Relaxed point defects in Ag2GeO3 (P212121)

Each is one defect in a periodic cell, named by the atoms that it adds and removes. Nearby atoms may have rearranged, and its site needn't be the most stable one. Unless it was free, the lattice is the bulk crystal's, which may come from another functional.

One O vacancy (Ag32Ge16O47), relaxed in HSE06:
95
Lattice="9.2984 7.2009 0 18.5968 0 0 -9.2984 -14.4019 -10.5366" pbc="T T T"
O 2.801 -10.093 -10.167
Ag 1.545 -8.265 -10.185
O -1.65 -10.272 -10.125
O 7.733 -10.26 -10.064
O 12.36 -10.272 -10.055
O -5.899 -13.163 -9.916
O -1.232 -13.142 -9.923
O 3.431 -12.925 -9.91
Ge -2.412 -11.8 -9.851
Ge 2.165 -11.682 -9.864
O 8.066 -13.148 -9.833
Ge 6.935 -11.773 -9.831
Ge 11.557 -11.785 -9.829
Ag 6.62 -8.172 -9.277
Ag 11.284 -8.113 -9.285
Ag 15.871 -8.128 -9.277
O 1.45 -4.665 -8.285
O 6.07 -4.697 -8.316
O 10.674 -4.607 -8.319
O 15.33 -4.584 -8.328
Ag -4.731 -10.091 -8.13
Ag -0.11 -10.079 -8.109
Ag 9.242 -10.089 -8.122
Ag 4.55 -10.045 -8.098
Ag 0.165 -6.562 -7.723
Ag 4.696 -6.546 -7.71
Ag 9.385 -6.476 -7.659
Ag 14.029 -6.427 -7.673
O -1.423 -8.301 -7.515
O 3.259 -8.315 -7.502
O 7.892 -8.26 -7.471
O 12.534 -8.21 -7.491
Ag 2.713 -4.564 -6.51
Ag 7.33 -4.575 -6.501
Ag 11.978 -4.539 -6.492
Ag 16.63 -4.536 -6.509
Ge 7.061 -0.993 -5.976
Ge 11.726 -1.019 -5.991
Ge 21.008 -0.946 -5.957
O 10.551 -2.376 -5.883
O 5.884 -2.336 -5.899
O 19.85 -2.305 -5.88
Ge 16.357 -0.963 -5.942
O 1.606 -6.714 -5.759
O 15.212 -2.326 -5.837
O -3.005 -6.668 -5.736
O 6.266 -6.654 -5.698
O 10.915 -6.64 -5.676
O 8.572 -4.156 -4.769
O -0.696 -4.109 -4.79
O 3.936 -4.129 -4.805
O 13.262 -4.13 -4.772
O 8.222 -1.287 -4.658
Ge 4.741 -2.623 -4.561
Ge 9.383 -2.642 -4.564
Ge 18.683 -2.59 -4.566
O 3.579 -1.259 -4.643
O 12.846 -1.275 -4.611
O 17.53 -1.235 -4.626
Ge 14.033 -2.605 -4.531
Ag 9.672 0.93 -4.049
Ag 5.024 0.955 -4.034
Ag 14.33 0.95 -3.996
Ag 18.965 0.931 -3.932
O 5.564 -2.551 -3.029
O 0.911 -2.486 -3.02
O 10.207 -2.54 -3.032
O 14.864 -2.502 -2.996
Ag 7.04 2.87 -2.894
Ag 11.702 2.904 -2.894
Ag 16.429 2.776 -2.813
Ag 21.006 2.886 -2.827
Ag 2.278 -0.709 -2.492
Ag 6.901 -0.744 -2.41
Ag 11.562 -0.704 -2.409
Ag 16.194 -0.707 -2.326
O 3.731 1.022 -2.226
O 8.391 1.04 -2.248
O 13.048 1.121 -2.225
O 17.813 0.857 -2.067
Ag 8.919 4.525 -1.262
Ag 18.258 4.519 -1.244
Ag 13.56 4.591 -1.24
Ag 22.884 4.561 -1.223
Ge 4.565 0.95 -0.69
Ge 9.215 0.964 -0.714
Ge 13.863 1.063 -0.686
O 10.348 2.346 -0.663
O 15.093 2.365 -0.654
O 5.734 2.299 -0.644
O 19.677 2.312 -0.585
O 10.051 -0.521 -0.458
Ge 18.657 0.795 -0.51
O 5.362 -0.56 -0.449
O 14.563 -0.48 -0.38

One interstitial H atom (Ag16Ge8HO24), relaxed in r2SCAN with the lattice free:
49
Lattice="0.0239 -6.9266 -10.8076 -4.6414 0.0953 10.7514 -0.1002 -0.0955 -21.5482" pbc="T T T"
O -0.962 -6.04 -23.819
Ag -0.543 -2.807 -23.13
Ge -0.161 -6.093 -22.258
O -1.671 -2.863 -21.298
H -0.447 -1.209 -21.309
O -1.359 -5.776 -20.964
Ge -2.461 -4.361 -20.929
O -3.281 -4.393 -19.386
Ag -0.147 -2.749 -18.964
Ag -4.581 -6.137 -18.585
O -1.51 -1.03 -18.477
Ag -1.977 -4.423 -17.555
Ge -2.289 -0.972 -16.9
O -3.436 -2.347 -16.837
O -3.045 -6.382 -16.615
O -0.783 -4.157 -15.739
O -1.068 -1.263 -15.624
Ag -4.253 -6.044 -14.845
O -3.76 -2.46 -13.985
Ag -2.267 -4.244 -13.775
Ag -2.43 -0.751 -13.433
O -0.921 -6.021 -13.02
Ag -0.522 -2.573 -12.158
O -3.68 -4.597 -11.458
Ge -0.228 -5.885 -11.441
O -4.353 -0.558 -10.885
O -1.759 -2.728 -10.415
O -1.364 -5.566 -10.132
Ge -2.559 -4.228 -10.114
Ag -2.733 -0.85 -9.312
O -3.329 -4.313 -8.545
Ag -0.12 -2.781 -8.325
Ag -4.557 -6.102 -7.841
O -1.366 -1.021 -7.569
Ag -1.908 -4.371 -6.759
O -3.345 -2.338 -5.981
Ge -2.221 -0.942 -6.041
O -2.979 -6.313 -5.848
O -0.69 -4.089 -4.932
Ge -4.599 -2.567 -4.728
O -1.031 -1.211 -4.731
Ag -4.26 -6.011 -4.102
Ag -2.296 -4.24 -3.1
O -3.843 -2.485 -3.146
Ag -2.482 -0.777 -2.454
O -3.534 -4.645 -0.699
O -3.99 -0.553 -0.417
Ag -2.817 -0.844 1.366
Ge -4.514 -2.487 6.027
